Relaxed structures from a DFT study of C substituting for Si at the Σ5 (310)[001] symmetric tilt grain boundary in fluorite NiSi2

They can include metastable forms and reference structures, such as a clean host or a free molecule. Learned potentials proposed many of the starting structures, and made any amorphous part.

A slab (1 C, 56 Ni and 111 Si atoms), relaxed in r2SCAN with the first 26 atoms held:
168
Lattice="5.3861 8.5162 0 -5.3861 8.5162 0 0 0 37.64" pbc="T T F"
Ni -0.23 6.217 18.13
Ni -0.23 14.733 18.13
Si -4.056 10.479 18.212
Si 1.33 10.479 18.212
Si -1.439 10.577 18.234
Si 3.947 10.577 18.234
Si -1.525 4.531 19.101
Si -1.525 13.046 19.101
Si 1.354 4.805 19.171
Ni -2.628 8.946 19.198
Ni 2.758 8.946 19.198
Si 1.354 13.321 19.171
Ni -4.043 7.02 19.839
Si -1.496 6.996 19.829
Ni 1.343 7.019 19.839
Si 3.89 6.996 19.829
Si 0.082 2.97 19.974
Si 0.082 11.487 19.974
Ni -2.606 5.163 21.07
Ni 2.78 5.162 21.07
Si -3.947 8.991 21.174
Si 1.439 8.991 21.174
Si -1.452 9.127 21.224
Si 3.934 9.127 21.224
Ni 0.034 2.175 22.011
Ni 0.034 10.691 22.011
Si 2.481 4.202 6.662
Si 2.538 12.843 6.747
Si 2.099 10.563 7.375
Si 0.752 2.933 7.571
Si -0.922 11.733 7.59
C 3.462 9.34 7.854
Si -0.924 4.587 8.078
Ni 0.088 9.643 8.118
Si 0.726 13.423 8.105
Ni -0.088 0.896 8.198
Si 1.621 5.765 8.27
Si 2.056 8.238 8.526
Si -3.897 7.918 8.876
Si -1.442 7.964 8.867
Ni 2.529 12.131 9.096
Ni -2.802 12.203 9.061
Ni -0.226 6.083 9.697
Si 3.78 10.299 9.665
Si -1.411 10.458 9.718
Si -4.126 10.407 9.758
Ni 0.038 14.84 9.767
Si 1.2 10.446 9.892
Si -1.472 4.447 10.638
Si 1.2 4.509 10.632
Si 1.19 13.069 10.631
Si -1.443 13.162 10.57
Ni 2.478 8.728 10.782
Ni -2.729 8.85 10.752
Si 1.144 7.026 11.406
Si -4.122 7.141 11.447
Si -1.433 7.068 11.375
Si 3.925 7.076 11.376
Ni -0.124 2.729 11.48
Ni -0.139 11.379 11.538
Ni -2.809 5.405 12.338
Si -4.155 9.614 12.348
Si 3.902 9.58 12.307
Ni 2.54 5.387 12.36
Si 1.177 9.632 12.38
Si -1.449 9.684 12.379
Si -1.48 3.652 13.113
Si 1.22 3.653 13.135
Ni -0.173 7.923 13.186
Si -1.515 12.207 13.153
Si 1.243 12.211 13.163
Ni -0.126 16.432 13.182
Si -1.505 6.257 14.031
Si 1.209 6.266 14.008
Si 3.881 6.26 14.001
Ni 2.575 10.506 14.033
Si 1.223 14.767 14.018
Ni -2.827 10.501 14.065
Ni -0.141 4.531 14.787
Ni -0.138 13.057 14.806
Si -4.182 8.8 14.876
Si -1.485 8.795 14.886
Si 1.202 8.801 14.858
Si 3.922 8.804 14.868
Si -1.457 2.851 15.696
Si 1.202 2.867 15.702
Ni -2.869 7.133 15.745
Ni 2.53 7.145 15.726
Si -1.457 11.379 15.701
Si 1.211 11.381 15.696
Si -1.501 5.405 16.48
Si 1.183 5.41 16.507
Ni -0.097 9.669 16.542
Si -1.502 13.93 16.481
Si 1.18 13.922 16.525
Ni -0.099 1.152 16.553
Ni -2.833 12.26 17.335
Ni 2.555 12.253 17.333
Si -1.473 7.997 17.393
Si 3.912 7.996 17.39
Si -4.14 7.941 17.602
Si 1.252 7.941 17.599
Si -4.003 6.657 22.082
Si 1.383 6.656 22.083
Si -1.301 6.674 22.177
Si 4.083 6.675 22.176
Si -1.335 3.992 22.71
Si 1.429 3.997 22.71
Si -1.335 12.508 22.71
Si 1.429 12.514 22.71
Ni -2.645 8.306 23.074
Ni 2.74 8.308 23.074
Ni 0.05 5.704 23.706
Si -4.002 10.021 23.745
Si 1.383 10.021 23.746
Ni 0.05 14.22 23.705
Si -1.295 10.025 23.769
Si 4.09 10.025 23.769
Si -4.013 7.4 24.641
Si 1.373 7.401 24.641
Ni -2.651 11.72 24.561
Ni 2.735 11.72 24.561
Si -1.278 7.414 24.669
Si 4.108 7.414 24.669
Ni 0.055 0.624 25.443
Si -1.289 4.853 25.394
Si 1.383 4.85 25.399
Ni 0.055 9.14 25.444
Si -1.289 13.369 25.393
Si 1.383 13.367 25.398
Si -1.313 2.315 26.28
Si 1.408 2.316 26.28
Ni -2.649 6.517 26.291
Ni 2.737 6.517 26.291
Si -1.313 10.831 26.28
Si 1.408 10.832 26.28
Ni 0.045 3.99 27.088
Si -3.962 8.266 27.104
Si -1.328 8.266 27.105
Si 1.424 8.266 27.104
Si 4.058 8.266 27.104
Ni 0.045 12.506 27.088
Ni -2.642 9.942 27.925
Ni 2.744 9.942 27.924
Si -1.292 5.67 27.984
Si 1.383 5.67 27.983
Si -1.292 14.187 27.984
Si 1.383 14.186 27.984
Ni 0.045 7.411 28.639
Ni 0.045 15.928 28.639
Si -1.333 3.157 28.885
Si 1.427 3.154 28.879
Si -1.333 11.673 28.885
Si 1.427 11.67 28.879
Ni -2.649 4.891 29.62
Ni 2.738 4.891 29.62
Si -3.996 9.034 29.716
Si -1.295 9.035 29.722
Si 1.39 9.034 29.715
Si 4.091 9.036 29.721
Ni 0.049 2.183 30.317
Ni 0.049 10.699 30.317
Si -1.155 6.489 30.469
Si 1.248 6.487 30.47
Si -1.157 15.005 30.469
Si 1.246 15.003 30.47
Ni -2.648 7.997 31.14
Ni 2.738 8 31.141

A slab (56 Ni and 112 Si atoms), relaxed in r2SCAN with the first 26 atoms held:
168
Lattice="5.3861 8.5162 0 -5.3861 8.5162 0 0 0 37.64" pbc="T T F"
Ni -0.23 6.217 18.13
Ni -0.23 14.733 18.13
Si -4.056 10.479 18.212
Si 1.33 10.479 18.212
Si -1.439 10.577 18.234
Si 3.947 10.577 18.234
Si -1.525 4.531 19.101
Si -1.525 13.046 19.101
Si 1.354 4.805 19.171
Ni -2.628 8.946 19.198
Ni 2.758 8.946 19.198
Si 1.354 13.321 19.171
Ni -4.043 7.02 19.839
Si -1.496 6.996 19.829
Ni 1.343 7.019 19.839
Si 3.89 6.996 19.829
Si 0.082 2.97 19.974
Si 0.082 11.487 19.974
Ni -2.606 5.163 21.07
Ni 2.78 5.162 21.07
Si -3.947 8.991 21.174
Si 1.439 8.991 21.174
Si -1.452 9.127 21.224
Si 3.934 9.127 21.224
Ni 0.034 2.175 22.011
Ni 0.034 10.691 22.011
Si 2.462 4.054 6.56
Si 2.471 12.746 6.715
Si 1.786 10.544 7.413
Si 0.72 2.805 7.529
Si -0.966 11.713 7.627
Si -0.958 4.509 8.018
Si 1.373 5.474 8.113
Si 3.308 8.684 8.058
Si 0.714 13.39 8.108
Ni -0.167 9.627 8.197
Ni -0.017 0.828 8.342
Si 1.191 7.884 8.81
Si -3.937 7.796 8.916
Si -1.571 7.934 8.889
Ni -2.88 12.183 9.036
Ni 2.548 12.071 9.084
Ni -0.214 6.145 9.686
Si -4.12 10.401 9.825
Si 3.926 10.386 9.791
Si -1.515 10.471 9.797
Ni 0.008 14.761 9.802
Si 1.165 10.439 9.858
Si -1.474 4.466 10.627
Si 1.18 4.509 10.641
Ni 2.508 8.705 10.624
Si 1.201 13.018 10.63
Si -1.477 13.117 10.559
Ni -2.768 8.812 10.806
Si 1.176 7.024 11.399
Si -1.457 7.056 11.408
Si 3.925 7.051 11.396
Ni -0.122 2.771 11.526
Si -4.154 7.107 11.473
Ni -0.152 11.352 11.533
Ni -2.809 5.382 12.331
Si 1.208 9.607 12.31
Si 3.889 9.576 12.272
Ni 2.526 5.378 12.351
Si -4.171 9.62 12.387
Si -1.453 9.665 12.397
Ni -0.132 7.91 13.147
Si -1.483 3.66 13.152
Si 1.221 3.658 13.171
Si -1.512 12.2 13.152
Si 1.23 12.198 13.158
Ni -0.157 16.438 13.186
Si -1.491 6.247 14.019
Si 1.213 6.25 14.028
Si 3.87 6.254 14.004
Ni 2.567 10.477 13.993
Si 1.214 14.769 14.007
Ni -2.82 10.5 14.078
Ni -0.14 4.532 14.818
Ni -0.139 13.062 14.799
Si -4.193 8.798 14.874
Si -1.463 8.791 14.872
Si 1.207 8.79 14.855
Si 3.914 8.798 14.88
Si -1.467 2.841 15.684
Si 1.206 2.864 15.717
Ni -2.859 7.135 15.72
Ni 2.527 7.135 15.734
Si -1.454 11.38 15.708
Si 1.209 11.37 15.676
Si -1.504 5.406 16.488
Si 1.184 5.406 16.524
Ni -0.093 9.665 16.537
Si -1.5 13.925 16.483
Si 1.181 13.926 16.517
Ni -0.103 1.154 16.553
Ni 2.55 12.247 17.319
Ni -2.83 12.259 17.342
Si -1.472 7.996 17.39
Si 3.911 7.995 17.392
Si -4.138 7.938 17.596
Si 1.252 7.941 17.602
Si -4.004 6.657 22.082
Si 1.383 6.656 22.082
Si -1.302 6.674 22.176
Si 4.083 6.674 22.176
Si -1.335 3.991 22.71
Si 1.429 3.996 22.71
Si -1.336 12.507 22.71
Si 1.429 12.512 22.71
Ni -2.646 8.305 23.074
Ni 2.74 8.306 23.074
Ni 0.05 5.701 23.704
Si -4.003 10.019 23.745
Si 1.383 10.019 23.746
Ni 0.05 14.218 23.704
Si -1.295 10.023 23.768
Si 4.09 10.024 23.768
Si -4.014 7.398 24.64
Si 1.372 7.398 24.64
Ni -2.651 11.717 24.56
Ni 2.735 11.718 24.56
Si -1.278 7.412 24.668
Si 4.107 7.412 24.668
Ni 0.054 0.621 25.442
Si 1.382 4.848 25.398
Si -1.29 4.85 25.393
Ni 0.054 9.137 25.443
Si -1.29 13.366 25.392
Si 1.382 13.364 25.397
Si -1.314 2.312 26.279
Si 1.407 2.312 26.279
Ni -2.649 6.514 26.29
Ni 2.737 6.514 26.289
Si -1.313 10.828 26.279
Si 1.408 10.829 26.28
Ni 0.044 3.986 27.087
Si -3.963 8.263 27.102
Si -1.329 8.263 27.104
Si 1.423 8.262 27.103
Si 4.057 8.263 27.103
Ni 0.044 12.503 27.086
Ni -2.643 9.939 27.924
Ni 2.743 9.938 27.924
Si -1.293 5.667 27.982
Si 1.383 5.666 27.982
Si -1.293 14.183 27.982
Si 1.383 14.183 27.982
Ni 0.044 7.407 28.638
Ni 0.044 15.924 28.637
Si -1.334 3.153 28.884
Si 1.426 3.15 28.878
Si -1.333 11.669 28.884
Si 1.426 11.666 28.878
Ni -2.649 4.887 29.618
Ni 2.737 4.887 29.618
Si -3.997 9.03 29.714
Si -1.296 9.032 29.72
Si 1.389 9.03 29.714
Si 4.09 9.032 29.72
Ni 0.048 2.179 30.316
Ni 0.048 10.695 30.315
Si -1.157 6.485 30.468
Si 1.247 6.482 30.469
Si -1.157 15.001 30.467
Si 1.247 14.999 30.468
Ni -2.649 7.994 31.139
Ni 2.737 7.994 31.139

A slab (1 C, 56 Ni and 111 Si atoms), relaxed in r2SCAN with the first 26 atoms held:
168
Lattice="5.3861 8.5162 0 -5.3861 8.5162 0 0 0 37.64" pbc="T T F"
Ni -0.23 6.217 18.13
Ni -0.23 14.733 18.13
Si -4.056 10.479 18.212
Si 1.33 10.479 18.212
Si -1.439 10.577 18.234
Si 3.947 10.577 18.234
Si -1.525 4.531 19.101
Si -1.525 13.046 19.101
Si 1.354 4.805 19.171
Ni -2.628 8.946 19.198
Ni 2.758 8.946 19.198
Si 1.354 13.321 19.171
Ni -4.043 7.02 19.839
Si -1.496 6.996 19.829
Ni 1.343 7.019 19.839
Si 3.89 6.996 19.829
Si 0.082 2.97 19.974
Si 0.082 11.487 19.974
Ni -2.606 5.163 21.07
Ni 2.78 5.162 21.07
Si -3.947 8.991 21.174
Si 1.439 8.991 21.174
Si -1.452 9.127 21.224
Si 3.934 9.127 21.224
Ni 0.034 2.175 22.011
Ni 0.034 10.691 22.011
Si 2.588 12.716 6.524
Si 2.16 3.558 6.609
Si 1.229 10.951 7.276
Si -0.98 3.069 7.648
Si -1.07 11.553 7.619
C 0.938 2.74 7.883
Si 0.864 4.903 8.048
Si 0.819 13.407 8.043
Ni -0.118 1.046 8.226
Ni -0.103 9.471 8.242
Si -1.599 7.845 8.908
Si -4.037 7.882 8.902
Si 1.375 7.861 8.931
Si 3.815 7.882 8.906
Ni 2.547 12.031 9.003
Ni -2.849 12.058 9.053
Ni -0.079 6.177 9.727
Ni -0.086 14.72 9.724
Si -4.161 10.371 9.811
Si -1.473 10.358 9.811
Si 1.237 10.357 9.838
Si 3.877 10.352 9.836
Si -1.474 4.51 10.544
Si 1.222 4.493 10.64
Si -1.467 13.04 10.553
Si 1.22 12.997 10.584
Ni 2.57 8.748 10.805
Ni -2.817 8.773 10.784
Si -1.443 7.036 11.391
Si 1.198 7.032 11.434
Si 3.947 7.029 11.403
Si -4.188 7.051 11.419
Ni -0.118 2.768 11.494
Ni -0.121 11.3 11.499
Ni -2.821 5.381 12.308
Ni 2.575 5.376 12.333
Si -4.171 9.609 12.391
Si -1.468 9.631 12.373
Si 1.208 9.614 12.386
Si 3.922 9.623 12.384
Si -1.483 3.668 13.119
Si 1.236 3.659 13.148
Si -1.477 12.181 13.132
Si 1.234 12.186 13.145
Ni -0.149 7.898 13.164
Ni -0.142 16.411 13.172
Si -1.508 6.24 14.015
Si 1.226 6.243 14.01
Si 3.883 6.24 14.026
Si 1.228 14.753 14.004
Ni -2.81 10.503 14.062
Ni 2.571 10.509 14.056
Ni -0.132 4.53 14.792
Ni -0.128 13.045 14.803
Si -4.177 8.791 14.867
Si -1.469 8.787 14.879
Si 1.205 8.793 14.863
Si 3.916 8.791 14.879
Si -1.454 2.857 15.703
Si 1.21 2.861 15.706
Ni -2.862 7.129 15.73
Ni 2.523 7.135 15.732
Si -1.452 11.372 15.705
Si 1.212 11.376 15.708
Ni -0.097 1.146 16.543
Si -1.497 5.405 16.48
Si 1.181 5.404 16.517
Ni -0.096 9.66 16.544
Si -1.497 13.923 16.483
Si 1.183 13.919 16.52
Ni -2.831 12.259 17.336
Ni 2.557 12.257 17.337
Si -1.475 7.992 17.392
Si 3.911 7.993 17.393
Si -4.134 7.937 17.601
Si 1.251 7.938 17.603
Si -4.002 6.658 22.083
Si 1.384 6.657 22.083
Si -1.303 6.675 22.177
Si 4.083 6.676 22.177
Si -1.335 3.993 22.71
Si 1.429 3.997 22.71
Si -1.335 12.509 22.71
Si 1.429 12.514 22.71
Ni -2.645 8.308 23.074
Ni 2.741 8.308 23.074
Ni 0.05 5.704 23.704
Si -4.002 10.022 23.746
Si 1.384 10.022 23.746
Ni 0.05 14.22 23.704
Si -1.295 10.026 23.768
Si 4.091 10.026 23.768
Si -4.013 7.401 24.641
Si 1.373 7.401 24.641
Ni -2.651 11.721 24.561
Ni 2.736 11.721 24.56
Si -1.277 7.415 24.669
Si 4.109 7.415 24.668
Ni 0.055 0.624 25.442
Si -1.289 4.853 25.393
Si 1.383 4.851 25.398
Ni 0.055 9.141 25.442
Si -1.289 13.369 25.393
Si 1.383 13.368 25.398
Si -1.312 2.316 26.279
Si 1.409 2.316 26.28
Ni -2.648 6.518 26.29
Ni 2.738 6.518 26.29
Si -1.312 10.832 26.28
Si 1.409 10.832 26.28
Ni 0.045 3.99 27.087
Si -3.961 8.267 27.103
Si -1.328 8.267 27.104
Si 1.425 8.267 27.103
Si 4.058 8.267 27.104
Ni 0.045 12.507 27.087
Ni -2.642 9.943 27.924
Ni 2.744 9.943 27.924
Si -1.292 5.671 27.983
Si 1.384 5.67 27.983
Si -1.292 14.187 27.983
Si 1.384 14.187 27.983
Ni 0.046 7.412 28.638
Ni 0.046 15.928 28.638
Si -1.332 3.157 28.885
Si 1.427 3.154 28.878
Si -1.332 11.673 28.884
Si 1.427 11.671 28.878
Ni -2.648 4.892 29.619
Ni 2.738 4.891 29.619
Si -3.995 9.034 29.715
Si -1.294 9.036 29.721
Si 1.391 9.035 29.714
Si 4.092 9.036 29.72
Ni 0.05 2.183 30.316
Ni 0.05 10.699 30.316
Si -1.154 6.489 30.468
Si 1.249 6.488 30.469
Si -1.156 15.006 30.468
Si 1.247 15.003 30.469
Ni -2.647 7.997 31.139
Ni 2.739 7.999 31.139

A slab (1 C, 56 Ni and 111 Si atoms), relaxed in r2SCAN with the first 26 atoms held:
168
Lattice="5.3861 8.5162 0 -5.3861 8.5162 0 0 0 37.64" pbc="T T F"
Ni -0.23 6.217 18.13
Ni -0.23 14.733 18.13
Si -4.056 10.479 18.212
Si 1.33 10.479 18.212
Si -1.439 10.577 18.234
Si 3.947 10.577 18.234
Si -1.525 4.531 19.101
Si -1.525 13.046 19.101
Si 1.354 4.805 19.171
Ni -2.628 8.946 19.198
Ni 2.758 8.946 19.198
Si 1.354 13.321 19.171
Ni -4.043 7.02 19.839
Si -1.496 6.996 19.829
Ni 1.343 7.019 19.839
Si 3.89 6.996 19.829
Si 0.082 2.97 19.974
Si 0.082 11.487 19.974
Ni -2.606 5.163 21.07
Ni 2.78 5.162 21.07
Si -3.947 8.991 21.174
Si 1.439 8.991 21.174
Si -1.452 9.127 21.224
Si 3.934 9.127 21.224
Ni 0.034 2.175 22.011
Ni 0.034 10.691 22.011
Si -2.598 12.745 6.715
Si 1.81 13.242 7.046
Si 1.516 10.802 7.082
Si -1.453 2.675 7.367
Si 1.023 2.797 7.385
Si -0.67 11.917 7.94
Si 1.112 5.135 8.108
Ni -0.113 0.996 8.232
Ni -0.017 9.6 8.23
C 0.709 13.12 8.57
Si 3.811 7.849 8.919
Si -3.993 7.908 8.947
Si -1.534 7.922 8.905
Si 1.372 7.874 8.861
Ni 2.511 12.012 8.98
Ni -2.762 12.09 9.101
Ni -0.061 6.224 9.736
Ni -0.066 14.72 9.722
Si -4.123 10.385 9.798
Si -1.456 10.355 9.821
Si 3.906 10.391 9.798
Si 1.254 10.364 9.887
Si -1.465 4.521 10.474
Si 1.159 12.967 10.534
Si 1.225 4.504 10.632
Si -1.474 13.062 10.657
Ni 2.583 8.741 10.779
Ni -2.801 8.774 10.812
Si -1.436 7.037 11.398
Si 3.964 7.029 11.399
Si -4.181 7.054 11.414
Ni -0.124 2.785 11.471
Si 1.2 7.048 11.453
Ni -0.111 11.307 11.536
Ni -2.831 5.358 12.253
Ni 2.566 5.396 12.368
Si -4.175 9.626 12.379
Si -1.464 9.641 12.39
Si 1.221 9.607 12.385
Si 3.928 9.632 12.368
Si -1.49 3.668 13.095
Si 1.222 3.667 13.142
Ni -0.152 7.908 13.176
Si -1.486 12.189 13.158
Si 1.249 12.184 13.166
Ni -0.139 16.423 13.17
Si -1.517 6.236 13.991
Si 1.218 6.255 14.027
Si 3.889 6.253 14.04
Si 1.228 14.747 13.978
Ni -2.823 10.514 14.065
Ni 2.582 10.496 14.059
Ni -0.148 4.533 14.784
Ni -0.123 13.052 14.811
Si -4.18 8.797 14.866
Si -1.477 8.796 14.882
Si 1.206 8.793 14.871
Si 3.922 8.79 14.882
Si -1.455 2.854 15.703
Si 1.201 2.868 15.707
Ni -2.863 7.123 15.713
Ni 2.523 7.138 15.744
Si -1.456 11.377 15.709
Si 1.216 11.376 15.706
Ni -0.094 1.147 16.549
Si -1.499 5.407 16.478
Si 1.175 5.404 16.514
Ni -0.098 9.665 16.544
Si -1.497 13.924 16.486
Si 1.186 13.921 16.524
Ni -2.835 12.261 17.336
Ni 2.558 12.256 17.338
Si -1.477 7.989 17.387
Si 3.912 7.996 17.397
Si -4.135 7.935 17.596
Si 1.251 7.94 17.606
Si -4.003 6.657 22.082
Si 1.384 6.656 22.082
Si -1.302 6.675 22.176
Si 4.083 6.675 22.176
Si -1.335 3.992 22.71
Si 1.429 3.997 22.709
Si -1.335 12.508 22.71
Si 1.429 12.513 22.711
Ni -2.645 8.307 23.073
Ni 2.74 8.307 23.073
Ni 0.05 5.703 23.704
Si -4.003 10.021 23.745
Si 1.383 10.021 23.745
Ni 0.05 14.219 23.704
Si -1.296 10.025 23.768
Si 4.09 10.025 23.768
Si -4.013 7.4 24.64
Si 1.373 7.4 24.64
Ni -2.651 11.72 24.56
Ni 2.735 11.72 24.56
Si -1.278 7.413 24.668
Si 4.108 7.413 24.668
Ni 0.054 0.623 25.441
Si -1.29 4.852 25.392
Si 1.382 4.85 25.398
Ni 0.054 9.139 25.442
Si -1.29 13.368 25.392
Si 1.382 13.366 25.397
Si -1.313 2.314 26.279
Si 1.408 2.315 26.279
Ni -2.649 6.516 26.289
Ni 2.737 6.516 26.289
Si -1.313 10.83 26.279
Si 1.408 10.831 26.279
Ni 0.044 3.989 27.086
Si -3.962 8.265 27.102
Si -1.329 8.265 27.103
Si 1.423 8.265 27.103
Si 4.058 8.265 27.103
Ni 0.044 12.505 27.086
Ni -2.643 9.941 27.923
Ni 2.744 9.941 27.924
Si -1.293 5.669 27.982
Si 1.383 5.669 27.982
Si -1.293 14.185 27.982
Si 1.383 14.185 27.982
Ni 0.045 7.41 28.637
Ni 0.045 15.926 28.637
Si -1.333 3.155 28.884
Si 1.426 3.153 28.878
Si -1.333 11.671 28.884
Si 1.426 11.669 28.878
Ni -2.649 4.89 29.618
Ni 2.737 4.89 29.618
Si -3.996 9.033 29.714
Si -1.296 9.034 29.72
Si 1.39 9.032 29.714
Si 4.09 9.034 29.72
Ni 0.049 2.181 30.316
Ni 0.049 10.697 30.315
Si -1.157 6.487 30.467
Si 1.247 6.485 30.468
Si -1.156 15.004 30.467
Si 1.247 15.002 30.468
Ni -2.648 7.997 31.139
Ni 2.738 7.996 31.139

A slab (1 C, 56 Ni and 111 Si atoms), relaxed in r2SCAN with the first 26 atoms held:
168
Lattice="5.3861 8.5162 0 -5.3861 8.5162 0 0 0 37.64" pbc="T T F"
Ni -0.23 6.217 18.13
Ni -0.23 14.733 18.13
Si -4.056 10.479 18.212
Si 1.33 10.479 18.212
Si -1.439 10.577 18.234
Si 3.947 10.577 18.234
Si -1.525 4.531 19.101
Si -1.525 13.046 19.101
Si 1.354 4.805 19.171
Ni -2.628 8.946 19.198
Ni 2.758 8.946 19.198
Si 1.354 13.321 19.171
Ni -4.043 7.02 19.839
Si -1.496 6.996 19.829
Ni 1.343 7.019 19.839
Si 3.89 6.996 19.829
Si 0.082 2.97 19.974
Si 0.082 11.487 19.974
Ni -2.606 5.163 21.07
Ni 2.78 5.162 21.07
Si -3.947 8.991 21.174
Si 1.439 8.991 21.174
Si -1.452 9.127 21.224
Si 3.934 9.127 21.224
Ni 0.034 2.175 22.011
Ni 0.034 10.691 22.011
Si 2.513 4.162 6.569
Si -2.818 5.62 7.304
Si 0.698 2.923 7.418
Si -0.953 11.595 7.475
Si -0.846 4.656 8.048
C -2.795 7.271 7.994
Si 1.501 5.551 8.182
Ni -0.056 9.611 8.202
Si 0.575 13.29 8.15
Ni -0.196 1.022 8.25
Si 1.364 7.954 8.807
Si -1.398 7.944 8.947
Si -4.203 7.883 8.966
Si 3.826 7.896 8.951
Ni -2.841 12.142 8.992
Ni 2.58 12.191 9.06
Si -4.16 10.415 9.733
Si -1.476 10.451 9.73
Ni -0.044 6.198 9.776
Si 3.827 10.407 9.784
Si 1.273 10.47 9.775
Ni -0.185 14.732 9.819
Si -1.404 4.5 10.595
Si 1.248 4.481 10.646
Si -1.503 13.028 10.606
Si 1.166 13.024 10.603
Ni -2.809 8.792 10.714
Ni 2.517 8.734 10.777
Si -1.457 7.049 11.4
Si -4.18 7.056 11.433
Ni -0.111 2.767 11.485
Si 1.2 7.052 11.498
Si 3.893 7.05 11.475
Ni -0.138 11.305 11.496
Ni -2.81 5.366 12.291
Si -4.16 9.618 12.349
Si -1.479 9.638 12.342
Si 3.913 9.613 12.326
Ni 2.549 5.361 12.377
Si 1.179 9.612 12.358
Si -1.479 3.656 13.135
Si -1.481 12.179 13.146
Si 1.231 12.18 13.14
Si 1.219 3.648 13.162
Ni -0.181 7.903 13.18
Ni -0.129 16.435 13.176
Si -1.516 6.232 14.021
Si 1.202 6.246 14.027
Si 3.888 6.249 14.025
Ni 2.571 10.486 14.026
Si 1.231 14.757 14
Ni -2.813 10.496 14.052
Ni -0.146 4.525 14.807
Ni -0.121 13.052 14.799
Si -4.181 8.798 14.87
Si -1.478 8.792 14.884
Si 1.196 8.793 14.855
Si 3.921 8.797 14.876
Si -1.467 2.845 15.698
Si 1.21 2.86 15.703
Ni -2.866 7.127 15.729
Ni 2.524 7.136 15.725
Si -1.451 11.374 15.697
Si 1.218 11.374 15.693
Ni -0.098 1.152 16.548
Si -1.502 5.404 16.487
Si 1.18 5.405 16.519
Ni -0.094 9.667 16.542
Si -1.495 13.923 16.481
Si 1.181 13.919 16.524
Ni -2.829 12.257 17.332
Ni 2.554 12.251 17.334
Si -1.473 7.994 17.389
Si 3.91 7.994 17.391
Si -4.138 7.938 17.598
Si 1.251 7.94 17.599
Si -4.003 6.657 22.082
Si 1.383 6.656 22.082
Si -1.302 6.674 22.176
Si 4.084 6.674 22.176
Si -1.336 3.991 22.71
Si 1.429 3.996 22.71
Si -1.336 12.507 22.71
Si 1.429 12.512 22.71
Ni -2.645 8.306 23.073
Ni 2.741 8.306 23.073
Ni 0.05 5.702 23.705
Si -4.003 10.02 23.745
Si 1.383 10.02 23.745
Ni 0.05 14.218 23.704
Si -1.296 10.024 23.768
Si 4.091 10.024 23.768
Si -4.013 7.399 24.64
Si 1.373 7.399 24.64
Ni -2.651 11.718 24.561
Ni 2.735 11.718 24.561
Si -1.278 7.412 24.668
Si 4.108 7.412 24.668
Ni 0.054 0.621 25.442
Si 1.382 4.848 25.398
Si -1.29 4.85 25.393
Ni 0.055 9.138 25.442
Si -1.29 13.367 25.393
Si 1.382 13.364 25.398
Si -1.313 2.312 26.279
Si 1.408 2.313 26.28
Ni -2.649 6.515 26.29
Ni 2.737 6.515 26.29
Si -1.313 10.829 26.28
Si 1.408 10.829 26.28
Ni 0.044 3.987 27.087
Si -3.962 8.263 27.103
Si -1.328 8.264 27.103
Si 1.424 8.264 27.103
Si 4.058 8.264 27.104
Ni 0.045 12.504 27.087
Ni -2.642 9.939 27.924
Ni 2.744 9.94 27.924
Si -1.293 5.668 27.983
Si 1.383 5.667 27.982
Si -1.293 14.184 27.983
Si 1.383 14.184 27.983
Ni 0.045 7.408 28.638
Ni 0.045 15.925 28.638
Si -1.333 3.154 28.885
Si 1.426 3.151 28.878
Si -1.333 11.67 28.884
Si 1.426 11.667 28.878
Ni -2.649 4.889 29.619
Ni 2.737 4.888 29.619
Si -3.996 9.031 29.715
Si -1.296 9.032 29.721
Si 1.39 9.031 29.714
Si 4.09 9.033 29.721
Ni 0.049 2.18 30.316
Ni 0.049 10.696 30.316
Si -1.155 6.486 30.468
Si 1.248 6.484 30.469
Si -1.157 15.002 30.468
Si 1.246 15 30.469
Ni -2.648 7.994 31.14
Ni 2.738 7.996 31.14
